Relaxed point defects in InCdNaI4 (Pnma)

Each is one defect in a periodic cell, named by the atoms that it adds and removes. Nearby atoms may have rearranged, and its site needn't be the most stable one. Unless it was free, the lattice is the bulk crystal's, which may come from another functional.

One I vacancy (Cd12I47In12Na12, charge +1), relaxed in r2SCAN:
83
Lattice="0 -13.3898 0 -13.9697 0 0 0 0 -16.7669" pbc="T T T"
I -5.267 -12.278 -16.293
I -5.248 -7.808 -16.297
I -5.256 -3.36 -16.298
I -1.216 -12.276 -15.378
I -1.193 -7.846 -15.378
I -1.194 -3.321 -15.374
Cd -8.017 -12.278 -15.132
Na -12.937 -10.07 -15.076
Cd -8.001 -7.814 -15.128
Cd -8.005 -3.349 -15.128
Na -12.935 -1.09 -15.074
Na -12.965 -5.587 -15.012
I -10.82 -12.274 -14.168
I -10.8 -7.843 -14.075
I -10.799 -3.328 -14.081
In -3.135 -5.584 -13.875
In -3.158 -10.051 -13.84
In -3.159 -1.113 -13.841
I -7.255 -5.581 -13.255
I -7.274 -10.09 -13.197
I -7.278 -1.08 -13.199
I -0.245 -10.069 -11.883
I -0.194 -5.58 -11.899
I -0.244 -1.096 -11.879
In -10.33 -9.91 -11.552
In -10.333 -1.266 -11.545
In -10.132 -5.585 -11.261
I -3.742 -7.736 -11.072
I -3.747 -3.428 -11.072
I -3.878 -12.276 -10.986
Na -5.737 -9.858 -10.137
Na -5.945 -5.591 -10.131
Na -5.736 -1.303 -10.135
Cd -1.064 -12.275 -9.991
Cd -1.001 -7.8 -10.012
Cd -1.004 -3.361 -10.013
I -8.191 -7.875 -9.822
I -8.185 -3.297 -9.822
I -12.203 -12.274 -8.815
I -12.231 -7.827 -8.831
I -12.235 -3.332 -8.832
I -1.714 -10.044 -7.971
I -1.673 -5.579 -7.958
I -1.715 -1.118 -7.972
I -5.878 -10.124 -7.046
I -5.793 -5.581 -6.989
I -5.885 -1.036 -7.046
Cd -12.917 -10.054 -6.769
Cd -12.909 -5.581 -6.752
Cd -12.917 -1.105 -6.77
Na -8.053 -7.808 -6.66
Na -8.059 -3.36 -6.662
Na -8.028 -12.272 -6.219
I -10.15 -5.581 -5.774
I -10.158 -10.023 -5.741
I -10.158 -1.137 -5.742
In -3.835 -12.275 -5.44
In -3.879 -7.838 -5.42
In -3.88 -3.321 -5.415
I -13.719 -12.274 -4.905
I -13.716 -7.814 -4.908
I -13.715 -3.347 -4.91
I -6.733 -7.83 -3.479
I -6.733 -3.336 -3.48
I -6.689 -12.279 -3.399
In -10.836 -7.796 -2.964
In -10.836 -3.366 -2.964
In -10.856 -12.275 -2.944
I -3.192 -5.584 -2.682
I -3.168 -10.041 -2.637
I -3.169 -1.122 -2.636
Na -1.067 -12.277 -1.755
Na -1.064 -7.807 -1.759
Na -1.064 -3.357 -1.759
Cd -5.898 -10.014 -1.561
Cd -5.94 -5.584 -1.633
Cd -5.899 -1.155 -1.559
I -12.776 -10.046 -1.428
I -12.785 -5.581 -1.392
I -12.775 -1.119 -1.427
I -8.67 -10.03 -0.382
I -8.691 -5.58 -0.405
I -8.67 -1.137 -0.384

One I vacancy (Cd12I47In12Na12, charge -1), loosely relaxed in r2SCAN:
83
Lattice="0 -13.3898 0 -13.9697 0 0 0 0 -16.7669" pbc="T T T"
I -5.277 -12.298 -16.367
I -5.268 -7.831 -16.365
I -5.29 -3.351 -16.362
I -1.235 -12.299 -15.318
I -1.161 -7.89 -15.256
I -1.258 -3.432 -15.346
Cd -8.059 -12.306 -15.218
Cd -8.034 -7.814 -15.214
Cd -8.05 -3.355 -15.203
Na -12.931 -10.116 -15.023
Na -12.987 -5.609 -14.909
Na -13.027 -1.187 -14.94
I -10.82 -12.316 -14.159
I -10.799 -7.845 -14.199
I -10.815 -3.386 -14.166
In -3.111 -5.671 -13.725
In -3.23 -1.106 -13.665
In -3.222 -10.212 -13.609
I -7.277 -10.067 -13.333
I -7.262 -5.602 -13.318
I -7.307 -1.149 -13.304
I -0.308 -1.169 -11.859
I -0.324 -5.655 -11.776
I -0.081 -10.173 -11.705
In -10.119 -10.012 -11.456
In -10.147 -5.612 -11.355
In -10.18 -1.222 -11.386
I -3.947 -12.326 -11.15
I -3.862 -3.402 -11.009
I -3.788 -7.917 -10.92
Na -5.985 -10.187 -10.183
Na -5.912 -5.641 -10.127
Na -5.959 -1.079 -10.139
Cd -1.033 -7.874 -9.856
Cd -1.14 -3.301 -9.877
Cd -13.523 -12.353 -9.808
I -8.395 -12.314 -9.766
I -8.182 -7.843 -9.829
I -8.199 -3.38 -9.823
I -12.298 -3.383 -8.867
I -12.247 -7.742 -8.642
I -1.613 -10.04 -7.865
I -1.75 -5.624 -7.855
I -1.789 -1.311 -7.795
Cd -12.731 -0.335 -7.632
I -5.813 -10.061 -7.028
I -5.828 -5.571 -7.006
I -5.841 -1.112 -6.988
Na -8.065 -7.787 -6.671
Cd -12.937 -5.357 -6.698
Na -8.082 -12.269 -6.634
Na -8.091 -3.314 -6.645
Cd -13.075 -9.721 -6.389
I -10.34 -1.032 -6.05
I -10.222 -9.995 -5.775
I -10.153 -5.543 -5.699
In -3.794 -12.299 -5.558
In -3.632 -3.305 -5.577
In -3.824 -7.792 -5.494
I -13.699 -12.235 -4.985
I -13.74 -3.335 -4.762
I -13.759 -7.566 -4.664
I -6.719 -12.272 -3.525
I -6.734 -7.818 -3.531
I -6.753 -3.345 -3.509
In -10.929 -12.332 -3.082
In -11.006 -3.254 -3.063
In -10.791 -7.74 -2.843
I -3.15 -10.026 -2.663
I -3.164 -1.119 -2.692
I -3.166 -5.605 -2.632
Na -1.045 -3.377 -1.754
Na -1.113 -12.261 -1.715
Cd -5.908 -10.048 -1.662
Cd -5.914 -5.567 -1.682
Cd -5.924 -1.143 -1.683
Na -1.052 -7.784 -1.613
I -12.769 -10.066 -1.417
I -12.697 -5.554 -1.26
I -12.841 -1.069 -1.347
I -8.693 -10.059 -0.489
I -8.659 -5.585 -0.482
I -8.709 -1.119 -0.477

One Cd vacancy (Cd11I48In12Na12, charge -2), relaxed in r2SCAN:
83
Lattice="0 -13.3898 0 -13.9697 0 0 0 0 -16.7669" pbc="T T T"
I -5.305 -12.28 -16.39
I -5.218 -7.785 -16.356
I -5.22 -3.38 -16.355
I -1.258 -12.274 -15.331
I -1.197 -7.833 -15.348
I -1.199 -3.327 -15.349
Cd -8.024 -7.903 -15.142
Cd -8.026 -3.256 -15.143
Na -12.886 -10.129 -14.959
Na -12.934 -5.581 -15.029
Na -12.885 -1.03 -14.959
I -10.839 -7.796 -14.197
I -10.839 -3.368 -14.192
I -10.884 -12.274 -13.978
In -3.163 -5.581 -13.852
In -3.295 -10.06 -13.847
In -3.296 -1.102 -13.849
I -7.201 -9.954 -13.254
I -7.283 -5.582 -13.315
I -7.205 -1.209 -13.255
I -0.278 -5.58 -11.867
I -0.309 -10.035 -11.843
I -0.31 -1.122 -11.843
In -10.038 -10.093 -11.599
In -10.04 -1.07 -11.6
In -10.092 -5.588 -11.357
I -3.86 -12.275 -11.018
I -3.822 -7.791 -11.02
I -3.825 -3.369 -11.019
Na -6.046 -9.974 -10.248
Na -5.985 -5.583 -10.153
Na -6.05 -1.191 -10.246
Cd -1.084 -12.274 -10.005
Cd -1.069 -7.813 -9.994
Cd -1.071 -3.345 -9.993
I -8.185 -12.276 -9.806
I -8.226 -7.757 -9.697
I -8.228 -3.412 -9.704
I -12.274 -12.273 -8.808
I -12.281 -7.811 -8.802
I -12.281 -3.347 -8.801
I -1.716 -10.049 -7.931
I -1.704 -5.583 -7.947
I -1.72 -1.111 -7.929
I -5.779 -10.033 -7.032
I -5.731 -5.578 -6.995
I -5.78 -1.126 -7.032
Na -8.02 -12.273 -6.654
Cd -12.905 -10.047 -6.745
Cd -12.898 -5.578 -6.74
Cd -12.906 -1.112 -6.744
Na -8.018 -7.783 -6.582
Na -8.017 -3.374 -6.584
I -10.137 -10.048 -5.72
I -10.14 -5.578 -5.733
I -10.136 -1.112 -5.719
In -3.897 -12.275 -5.404
In -3.819 -7.818 -5.427
In -3.817 -3.336 -5.428
I -13.694 -12.275 -4.866
I -13.71 -7.814 -4.89
I -13.71 -3.345 -4.89
I -6.74 -12.275 -3.534
I -6.636 -7.8 -3.534
I -6.633 -3.361 -3.534
In -10.751 -12.275 -2.842
In -10.678 -7.834 -2.815
In -10.671 -3.322 -2.813
I -3.18 -10.028 -2.658
I -3.116 -5.58 -2.652
I -3.176 -1.132 -2.66
Na -1.136 -12.275 -1.696
Na -1.051 -7.82 -1.737
Na -1.052 -3.339 -1.736
Cd -5.912 -5.584 -1.633
Cd -5.953 -10.118 -1.519
Cd -5.951 -1.053 -1.521
I -12.779 -10.054 -1.384
I -12.77 -5.579 -1.387
I -12.777 -1.11 -1.383
I -8.701 -9.882 -0.54
I -8.654 -5.577 -0.462
I -8.701 -1.273 -0.537

One Cd vacancy (Cd11I48In12Na12, charge -1, atomic moments summing to 0.7 μB), relaxed in r2SCAN:
83
Lattice="0 -13.3898 0 -13.9697 0 0 0 0 -16.7669" pbc="T T T"
I -5.202 -12.282 -16.452
I -5.159 -7.763 -16.408
I -5.199 -3.385 -16.397
I -1.185 -12.274 -15.271
Cd -7.944 -7.802 -15.288
I -1.164 -7.819 -15.312
I -1.197 -3.327 -15.322
Cd -7.97 -3.232 -15.196
Na -12.932 -5.573 -14.957
Na -12.913 -10.067 -14.917
Na -12.907 -1.068 -14.891
I -10.81 -3.355 -14.195
I -10.713 -7.874 -14.032
I -10.791 -12.129 -13.812
In -3.146 -10.056 -13.795
In -3.175 -5.561 -13.839
In -3.29 -1.113 -13.835
I -6.975 -9.961 -13.351
I -7.277 -5.587 -13.346
I -7.211 -1.206 -13.253
In -9.514 -10.144 -11.905
I -0.325 -10.027 -11.799
I -0.283 -5.577 -11.83
I -0.314 -1.116 -11.81
In -10.047 -1.192 -11.55
In -10.197 -5.522 -11.39
I -3.853 -12.298 -11.001
I -3.829 -7.782 -10.997
I -3.824 -3.38 -11.013
Na -6.007 -1.203 -10.261
Na -6.009 -5.604 -10.238
Na -5.883 -10.013 -10.139
Cd -1.092 -12.278 -9.952
Cd -1.082 -3.343 -9.951
I -8.262 -12.176 -9.927
I -8.344 -7.92 -9.884
Cd -1.085 -7.801 -9.936
I -8.243 -3.431 -9.73
I -12.322 -12.266 -8.742
I -12.327 -7.808 -8.742
I -12.314 -3.342 -8.747
I -1.759 -10.053 -7.903
I -1.741 -5.572 -7.91
I -1.749 -1.112 -7.906
I -5.847 -5.633 -7.092
I -5.878 -1.095 -7.104
I -5.857 -10.031 -7.029
Cd -12.956 -10.048 -6.7
Cd -12.941 -5.578 -6.692
Cd -12.947 -1.104 -6.699
Na -8.089 -12.251 -6.63
Na -8.102 -7.815 -6.605
Na -8.072 -3.373 -6.585
I -10.19 -10.046 -5.693
I -10.177 -5.59 -5.712
I -10.177 -1.109 -5.704
In -3.847 -7.807 -5.467
In -3.895 -3.35 -5.496
In -3.912 -12.285 -5.441
I -13.741 -3.341 -4.854
I -13.74 -12.275 -4.831
I -13.742 -7.815 -4.848
I -6.76 -12.274 -3.564
I -6.667 -3.362 -3.559
I -6.657 -7.805 -3.54
In -10.802 -12.281 -2.831
In -10.733 -7.841 -2.814
In -10.728 -3.309 -2.802
I -3.19 -1.152 -2.755
I -3.168 -10.032 -2.736
I -3.1 -5.569 -2.735
Na -1.181 -12.293 -1.664
Na -1.057 -7.817 -1.732
Cd -5.868 -5.579 -1.693
Na -1.057 -3.343 -1.73
Cd -5.921 -10.124 -1.584
Cd -5.935 -1.041 -1.576
I -12.782 -10.06 -1.321
I -12.76 -5.587 -1.322
I -12.785 -1.099 -1.314
I -8.647 -9.88 -0.494
I -8.637 -5.554 -0.47
I -8.675 -1.255 -0.54

One In vacancy (Cd12I48In11Na12, charge -1), relaxed in r2SCAN:
83
Lattice="0 -13.3898 0 -13.9697 0 0 0 0 -16.7669" pbc="T T T"
I -5.287 -12.275 -16.3
I -5.276 -7.806 -16.311
I -5.279 -3.355 -16.312
I -1.195 -12.276 -15.382
I -1.195 -7.807 -15.353
I -1.193 -3.351 -15.351
Cd -8.036 -12.273 -15.152
Cd -8.036 -7.814 -15.155
Cd -8.036 -3.345 -15.154
Na -12.908 -10.045 -15.038
Na -12.907 -5.579 -15.035
Na -12.905 -1.114 -15.04
I -10.804 -12.275 -14.152
I -10.813 -7.811 -14.146
I -10.808 -3.348 -14.144
In -3.16 -10.051 -13.815
In -3.173 -5.579 -13.812
In -3.159 -1.109 -13.817
I -7.258 -10.046 -13.262
I -7.27 -5.579 -13.278
I -7.26 -1.115 -13.261
I -0.263 -10.044 -11.893
I -0.278 -5.582 -11.871
I -0.265 -1.116 -11.894
In -10.124 -10.053 -11.336
In -10.155 -5.584 -11.344
In -10.129 -1.111 -11.337
I -3.818 -12.275 -11.03
I -3.819 -7.811 -11.026
I -3.822 -3.352 -11.03
Na -5.921 -10.041 -10.059
Na -5.923 -5.581 -10.106
Na -5.924 -1.131 -10.069
Cd -1.057 -12.276 -10
Cd -1.056 -7.823 -9.989
Cd -1.057 -3.336 -9.984
I -8.194 -12.276 -9.775
I -8.197 -7.798 -9.829
I -8.204 -3.369 -9.832
I -12.255 -12.275 -8.838
I -12.241 -7.803 -8.831
I -12.24 -3.356 -8.825
I -1.689 -10.038 -7.967
I -1.696 -5.581 -7.955
I -1.693 -1.122 -7.961
I -5.784 -10.005 -6.978
I -5.783 -5.571 -6.978
I -5.789 -1.145 -6.983
Cd -12.906 -10.047 -6.773
Cd -12.902 -5.583 -6.772
Cd -12.906 -1.116 -6.767
Na -8.003 -7.829 -6.674
Na -8.01 -3.321 -6.679
Na -7.89 -12.26 -6.582
I -10.145 -10.046 -5.766
I -10.139 -5.58 -5.761
I -10.142 -1.107 -5.762
In -3.881 -7.941 -5.441
In -3.884 -3.199 -5.443
I -13.678 -12.275 -4.918
I -13.685 -7.812 -4.904
I -13.685 -3.354 -4.902
I -6.737 -7.809 -3.475
I -6.739 -3.351 -3.477
I -6.83 -12.275 -3.421
In -10.785 -12.274 -2.996
In -10.824 -7.821 -2.971
In -10.823 -3.342 -2.969
I -3.174 -10.041 -2.595
I -3.161 -5.578 -2.605
I -3.174 -1.119 -2.59
Na -1.103 -12.274 -1.797
Cd -5.917 -10.08 -1.663
Na -1.1 -7.823 -1.736
Na -1.096 -3.338 -1.731
Cd -5.921 -1.085 -1.664
Cd -5.908 -5.582 -1.618
I -12.779 -10.042 -1.414
I -12.778 -5.584 -1.409
I -12.778 -1.117 -1.415
I -8.697 -10.029 -0.407
I -8.693 -5.576 -0.43
I -8.699 -1.129 -0.405

One interstitial I atom (Cd12I49In12Na12, charge +1), loosely relaxed in r2SCAN:
85
Lattice="0 -13.3898 0 -13.9697 0 0 0 0 -16.7669" pbc="T T T"
I -5.255 -12.261 -16.408
I -5.231 -7.814 -16.397
I -5.267 -3.375 -16.384
Cd -8.039 -12.102 -15.53
Cd -8.056 -3.527 -15.45
I -1.188 -12.267 -15.355
I -1.199 -7.757 -15.378
I -1.182 -3.27 -15.344
Cd -8.003 -7.83 -15.212
Na -12.985 -9.958 -15.116
Na -12.939 -5.562 -15.072
Na -12.825 -1.089 -14.947
I -10.76 -12.091 -14.665
I -10.728 -3.455 -14.454
I -10.778 -7.819 -14.099
In -3.152 -9.996 -13.912
In -3.158 -5.507 -13.901
In -3.215 -1.068 -13.92
I -7.248 -10.089 -13.398
I -7.247 -5.587 -13.372
I -7.058 -1.131 -13.377
I -0.201 -10.015 -11.883
I -0.228 -5.492 -11.885
I -0.696 -1.061 -11.821
In -10.238 -10.242 -11.708
In -10.265 -5.58 -11.591
I -11.213 -0.932 -11.499
I -3.728 -7.753 -11.162
In -8.615 -1.105 -11.164
I -3.875 -12.075 -11.095
I -3.918 -3.423 -11.064
Na -5.819 -9.809 -10.166
Na -5.9 -5.722 -10.245
Cd -1.141 -12.126 -9.952
I -8.291 -7.853 -10.005
Cd -1 -7.751 -10.044
Cd -1.164 -3.368 -9.959
I -7.869 -12.3 -9.654
I -8.038 -3.344 -9.665
Na -4.933 -1.031 -9.48
I -12.302 -7.744 -8.794
I -12.425 -3.311 -8.682
I -12.428 -12.145 -8.621
I -1.824 -9.935 -7.972
I -1.813 -5.571 -7.976
I -1.887 -1.06 -7.912
I -5.911 -5.573 -7.111
I -5.906 -10.024 -7.049
Na -8.186 -7.787 -6.843
Cd -13.001 -5.52 -6.757
Cd -13.026 -9.981 -6.689
Cd -13.028 -1.068 -6.666
I -5.915 -1.119 -6.673
Na -8.13 -12.239 -6.365
Na -8.108 -3.356 -6.384
I -10.223 -5.569 -5.751
I -10.227 -9.983 -5.711
I -10.241 -1.093 -5.728
In -3.913 -7.779 -5.566
In -3.792 -12.209 -5.407
In -3.806 -3.415 -5.425
I -13.8 -7.749 -4.914
I -13.829 -12.248 -4.819
I -13.81 -3.308 -4.838
I -6.687 -7.777 -3.636
I -6.699 -12.22 -3.472
I -6.7 -3.408 -3.471
In -10.849 -7.771 -3.033
In -10.892 -12.26 -2.918
In -10.891 -3.322 -2.931
I -3.114 -10.012 -2.702
I -3.121 -5.579 -2.676
I -3.163 -1.113 -2.733
Cd -5.855 -9.945 -1.759
Na -1.039 -7.78 -1.756
Na -1.064 -12.273 -1.726
Cd -5.863 -5.656 -1.708
Na -1.076 -3.322 -1.722
Cd -5.88 -1.125 -1.705
I -12.804 -9.993 -1.453
I -12.79 -5.555 -1.415
I -12.773 -1.097 -1.364
I -8.648 -9.875 -0.649
I -8.671 -5.722 -0.592
I -8.625 -1.133 -0.553

One interstitial I atom (Cd12I49In12Na12, charge -1), loosely relaxed in r2SCAN:
85
Lattice="0 -13.3898 0 -13.9697 0 0 0 0 -16.7669" pbc="T T T"
I -5.442 -3.346 -16.405
I -5.183 -12.226 -16.336
I -5.185 -7.849 -16.342
I -10.561 -3.379 -16.072
Cd -8.062 -12.223 -15.274
Cd -8.054 -7.818 -15.278
I -1.233 -3.312 -15.312
I -1.162 -12.305 -15.242
I -1.17 -7.742 -15.24
Na -12.893 -10.017 -14.957
Cd -7.983 -3.312 -14.996
Na -12.76 -1.252 -14.961
Na -12.811 -5.423 -14.916
I -10.809 -12.278 -14.202
I -10.808 -7.761 -14.209
In -3.146 -10.021 -13.796
In -3.197 -5.556 -13.766
In -3.203 -1.066 -13.758
I -7.277 -10.014 -13.347
I -7.403 -5.593 -13.337
I -7.411 -1.056 -13.319
I -11.509 -3.283 -12.636
I -0.317 -10.021 -11.804
I -0.466 -5.598 -11.742
I -0.485 -1.022 -11.733
In -10.074 -10.011 -11.377
I -3.934 -12.229 -10.977
I -3.905 -7.775 -11
In -10.388 -5.656 -11.03
In -10.361 -0.969 -10.958
I -3.922 -3.326 -10.91
Na -5.915 -9.973 -10.136
Na -6.028 -5.556 -10.127
Na -6.028 -1.094 -10.122
Cd -1.178 -12.212 -9.902
Cd -1.152 -7.813 -9.916
Cd -1.147 -3.312 -9.881
I -8.291 -3.327 -9.764
I -8.117 -12.142 -9.748
I -8.15 -7.861 -9.748
I -12.337 -12.218 -8.711
I -12.326 -7.806 -8.721
I -12.352 -3.313 -8.685
I -1.766 -10.015 -7.899
I -1.746 -5.556 -7.833
I -1.751 -1.092 -7.822
I -5.708 -10.028 -7.046
I -5.795 -5.559 -6.998
I -5.797 -1.105 -7
Cd -12.883 -10.017 -6.707
Na -8.018 -12.246 -6.632
Na -8.013 -7.807 -6.633
Cd -12.928 -5.548 -6.616
Na -8.073 -3.322 -6.596
Cd -12.935 -1.092 -6.608
I -10.097 -10.019 -5.776
I -10.147 -5.588 -5.717
I -10.148 -1.074 -5.714
In -3.776 -12.247 -5.507
In -3.769 -7.822 -5.517
In -3.821 -3.332 -5.488
I -13.75 -7.829 -4.855
I -13.739 -12.207 -4.84
I -13.763 -3.329 -4.815
I -6.502 -7.932 -3.658
I -6.518 -12.159 -3.641
I -6.684 -3.342 -3.562
In -10.808 -12.218 -2.956
In -10.845 -7.845 -2.966
I -3.048 -10.04 -2.671
I -3.104 -5.556 -2.645
In -10.655 -3.364 -2.591
I -3.111 -1.115 -2.639
Cd -5.845 -5.65 -1.783
Cd -5.854 -1.044 -1.757
Na -1.023 -3.323 -1.695
Na -1.082 -12.241 -1.634
Cd -5.794 -10.039 -1.615
Na -1.085 -7.839 -1.635
I -12.85 -5.66 -1.458
I -12.824 -1.016 -1.461
I -12.786 -10.035 -1.303
I -8.542 -6.005 -0.837
I -8.554 -0.696 -0.802
I -8.624 -10.035 -0.531

One interstitial Na atom (Cd12I48In12Na13, charge +1), relaxed in r2SCAN:
85
Lattice="0 -13.3898 0 -13.9697 0 0 0 0 -16.7669" pbc="T T T"
I -5.322 -12.281 -16.32
I -5.32 -7.808 -16.32
I -5.259 -3.35 -16.313
I -1.254 -12.24 -15.361
I -1.258 -7.839 -15.363
I -1.193 -3.348 -15.327
Cd -8.064 -12.241 -15.112
Cd -8.064 -7.843 -15.112
Na -12.934 -10.038 -15.046
Cd -7.911 -3.348 -14.987
Na -13.038 -5.661 -14.858
Na -13.038 -1.033 -14.859
I -10.819 -12.264 -14.113
I -10.82 -7.821 -14.109
I -10.806 -3.348 -14.113
In -3.233 -10.041 -13.799
In -3.189 -5.576 -13.805
In -3.188 -1.116 -13.807
I -7.263 -10.045 -13.245
I -7.253 -5.611 -13.227
I -7.254 -1.086 -13.231
I -0.302 -10.04 -11.883
I -0.308 -5.585 -11.85
I -0.309 -1.108 -11.852
In -10.173 -10.045 -11.321
In -10.154 -5.624 -11.251
In -10.154 -1.074 -11.252
I -3.852 -12.275 -11.02
I -3.853 -7.808 -11.019
I -3.856 -3.347 -11.027
Na -5.929 -10.043 -10.109
Na -5.929 -5.586 -10.075
Na -5.928 -1.108 -10.076
Cd -1.102 -12.247 -10.017
Cd -1.102 -7.836 -10.016
Cd -1.123 -3.345 -9.997
I -8.203 -12.274 -9.762
I -8.203 -7.813 -9.761
I -8.199 -3.348 -9.8
I -12.323 -3.349 -8.852
I -12.295 -12.258 -8.842
I -12.298 -7.821 -8.838
I -1.762 -5.586 -7.962
I -1.763 -1.11 -7.959
I -1.724 -10.042 -7.935
I -5.785 -10.042 -6.967
I -5.794 -1.109 -6.951
I -5.797 -5.582 -6.949
Cd -12.942 -10.04 -6.757
Cd -12.986 -5.605 -6.843
Cd -12.983 -1.086 -6.845
Na -7.997 -3.344 -6.704
Na -8.02 -12.248 -6.623
Na -8.021 -7.835 -6.621
I -10.179 -5.563 -5.853
I -10.175 -1.131 -5.851
I -10.182 -10.042 -5.738
In -3.827 -12.268 -5.405
In -3.828 -7.811 -5.407
In -3.845 -3.346 -5.437
I -13.703 -12.3 -4.893
I -13.703 -7.782 -4.893
I -13.719 -3.345 -4.921
In -10.796 -3.349 -3.611
I -6.741 -12.285 -3.472
I -6.74 -7.798 -3.469
I -6.741 -3.349 -3.464
In -10.837 -12.254 -2.965
In -10.836 -7.833 -2.963
I -3.198 -10.041 -2.62
I -3.152 -5.577 -2.63
I -3.151 -1.12 -2.632
Na -1.104 -12.25 -1.723
Na -1.101 -7.834 -1.724
Na -1.088 -3.353 -1.695
Cd -5.958 -10.044 -1.615
Cd -5.896 -5.58 -1.619
Cd -5.896 -1.117 -1.621
I -12.778 -10.042 -1.441
I -12.791 -5.598 -1.341
I -12.802 -1.098 -1.345
I -8.721 -10.043 -0.425
I -8.668 -5.56 -0.395
Na -10.945 -3.338 -0.389
I -8.667 -1.126 -0.394

One interstitial Cd atom (Cd13I48In12Na12, charge +2), relaxed in r2SCAN:
85
Lattice="0 -13.3898 0 -13.9697 0 0 0 0 -16.7669" pbc="T T T"
I -5.314 -12.338 -16.283
I -5.249 -7.813 -16.347
I -5.311 -3.289 -16.281
Cd -3.078 -1.115 -16.019
I -1.216 -12.286 -15.54
I -1.217 -3.335 -15.537
I -1.208 -7.811 -15.339
Cd -8.131 -12.267 -15.062
Na -12.83 -9.965 -15.063
Cd -7.982 -7.811 -15.128
Na -12.831 -5.656 -15.064
Cd -8.129 -3.354 -15.062
Na -12.848 -1.115 -15.144
I -10.872 -12.267 -14.08
I -10.742 -7.81 -14.14
I -10.871 -3.355 -14.082
In -3.207 -9.98 -13.84
In -3.207 -5.643 -13.839
I -7.236 -10.051 -13.263
I -7.236 -5.574 -13.262
I -7.261 -1.116 -13.235
In -3.36 -1.119 -13.066
I -0.319 -10.086 -11.925
I -0.319 -5.534 -11.924
I -0.398 -1.116 -11.947
In -10.175 -10.019 -11.317
In -10.176 -5.605 -11.32
In -10.185 -1.116 -11.259
I -3.819 -7.811 -11.081
I -3.853 -12.326 -10.98
I -3.853 -3.297 -10.979
Na -6.007 -10.009 -10.135
Cd -1.056 -7.81 -10.067
Na -6.007 -5.613 -10.134
Cd -0.983 -12.246 -9.964
Cd -0.982 -3.374 -9.964
Na -6.071 -1.117 -10.041
I -8.213 -12.255 -9.793
I -8.201 -7.811 -9.764
I -8.214 -3.368 -9.795
I -12.226 -12.277 -8.858
I -12.299 -7.808 -8.883
I -12.226 -3.341 -8.857
I -1.7 -10.048 -8.002
I -1.698 -5.573 -8.002
I -1.671 -1.117 -8.01
I -5.749 -10.081 -6.974
I -5.745 -5.533 -6.973
I -5.798 -1.111 -6.975
Cd -12.897 -10.011 -6.796
Cd -12.897 -5.61 -6.795
Cd -12.864 -1.115 -6.805
Na -8.074 -12.273 -6.678
Na -8.074 -3.345 -6.679
Na -8.037 -7.808 -6.649
I -10.148 -10.03 -5.804
I -10.148 -5.589 -5.803
I -10.141 -1.115 -5.752
In -3.855 -12.266 -5.488
In -3.857 -3.347 -5.483
In -3.777 -7.808 -5.43
I -13.676 -12.259 -4.968
I -13.676 -3.362 -4.968
I -13.709 -7.811 -4.934
I -6.695 -12.28 -3.489
I -6.744 -7.809 -3.532
I -6.697 -3.339 -3.488
In -10.789 -12.255 -3.005
In -10.781 -7.812 -3.017
In -10.788 -3.368 -3.003
I -3.188 -10.039 -2.644
I -3.185 -5.583 -2.641
I -3.143 -1.118 -2.217
Na -0.92 -12.179 -1.972
Na -0.919 -3.443 -1.971
Cd -5.935 -9.989 -1.682
Na -1.052 -7.813 -1.741
Cd -5.932 -5.63 -1.677
Cd -6.177 -1.115 -1.659
I -12.775 -1.117 -1.51
I -12.725 -10.005 -1.415
I -12.726 -5.618 -1.415
I -8.624 -10.071 -0.412
I -8.624 -5.547 -0.413
I -8.794 -1.112 -0.35

One interstitial Cd atom (Cd13I48In12Na12, charge +1, atomic moments summing to 0.6 μB), relaxed in r2SCAN:
85
Lattice="0 -13.3898 0 -13.9697 0 0 0 0 -16.7669" pbc="T T T"
I -5.376 -12.239 -16.351
I -5.273 -7.812 -16.327
I -5.376 -3.383 -16.346
Cd -3.05 -1.113 -16.11
I -1.11 -12.192 -15.49
I -1.112 -3.429 -15.496
I -1.206 -7.811 -15.351
Cd -8.128 -12.251 -15.097
Na -12.822 -9.972 -15.072
Cd -8.026 -7.809 -15.148
Na -12.821 -5.645 -15.071
Cd -8.129 -3.366 -15.095
Na -12.871 -1.115 -15.12
I -10.856 -12.272 -14.088
I -10.781 -7.809 -14.115
I -10.857 -3.346 -14.083
In -3.187 -10.017 -13.835
In -3.188 -5.605 -13.835
I -7.26 -10.042 -13.269
I -7.261 -5.578 -13.268
I -7.249 -1.115 -13.274
In -3.363 -1.121 -13.142
I -0.297 -10.071 -11.92
I -0.301 -5.551 -11.919
I -0.308 -1.117 -11.905
In -10.18 -10.027 -11.323
In -10.18 -5.598 -11.323
In -10.187 -1.116 -11.278
I -3.825 -7.812 -11.083
I -3.864 -12.251 -10.91
I -3.865 -3.373 -10.902
Na -5.984 -10.004 -10.122
Cd -1.065 -7.81 -10.06
Na -5.984 -5.621 -10.121
Na -6.021 -1.117 -10.077
Cd -1.026 -12.257 -9.981
Cd -1.026 -3.365 -9.981
I -8.206 -12.258 -9.792
I -8.195 -7.814 -9.753
I -8.207 -3.366 -9.795
I -12.237 -12.274 -8.856
I -12.276 -7.81 -8.891
I -12.236 -3.346 -8.857
I -1.703 -10.037 -7.972
I -1.704 -5.584 -7.971
I -1.679 -1.116 -7.96
I -5.748 -10.071 -6.965
I -5.747 -5.548 -6.964
I -5.801 -1.114 -6.981
Cd -12.897 -10.015 -6.806
Cd -12.898 -5.607 -6.805
Cd -12.877 -1.116 -6.807
Na -8.06 -12.267 -6.669
Na -8.062 -3.351 -6.673
Na -8.01 -7.808 -6.626
I -10.138 -10.035 -5.804
I -10.139 -5.587 -5.804
I -10.145 -1.116 -5.763
In -3.864 -12.283 -5.45
In -3.787 -7.809 -5.415
In -3.868 -3.334 -5.448
I -13.677 -12.261 -4.951
I -13.692 -7.811 -4.933
I -13.677 -3.359 -4.95
I -6.725 -12.278 -3.506
I -6.717 -7.811 -3.5
I -6.724 -3.342 -3.504
In -10.794 -12.253 -3.005
In -10.769 -7.81 -3.007
In -10.794 -3.369 -3.004
I -3.175 -10.044 -2.647
I -3.174 -5.576 -2.648
I -3.154 -1.113 -2.412
Na -0.929 -12.185 -1.921
Na -0.929 -3.436 -1.922
Na -1.059 -7.811 -1.741
Cd -6.134 -1.115 -1.657
Cd -5.947 -10.017 -1.638
Cd -5.945 -5.606 -1.634
I -12.776 -1.116 -1.493
I -12.727 -9.997 -1.44
I -12.726 -5.625 -1.44
I -8.696 -10.033 -0.424
I -8.697 -5.584 -0.425
I -8.783 -1.113 -0.368
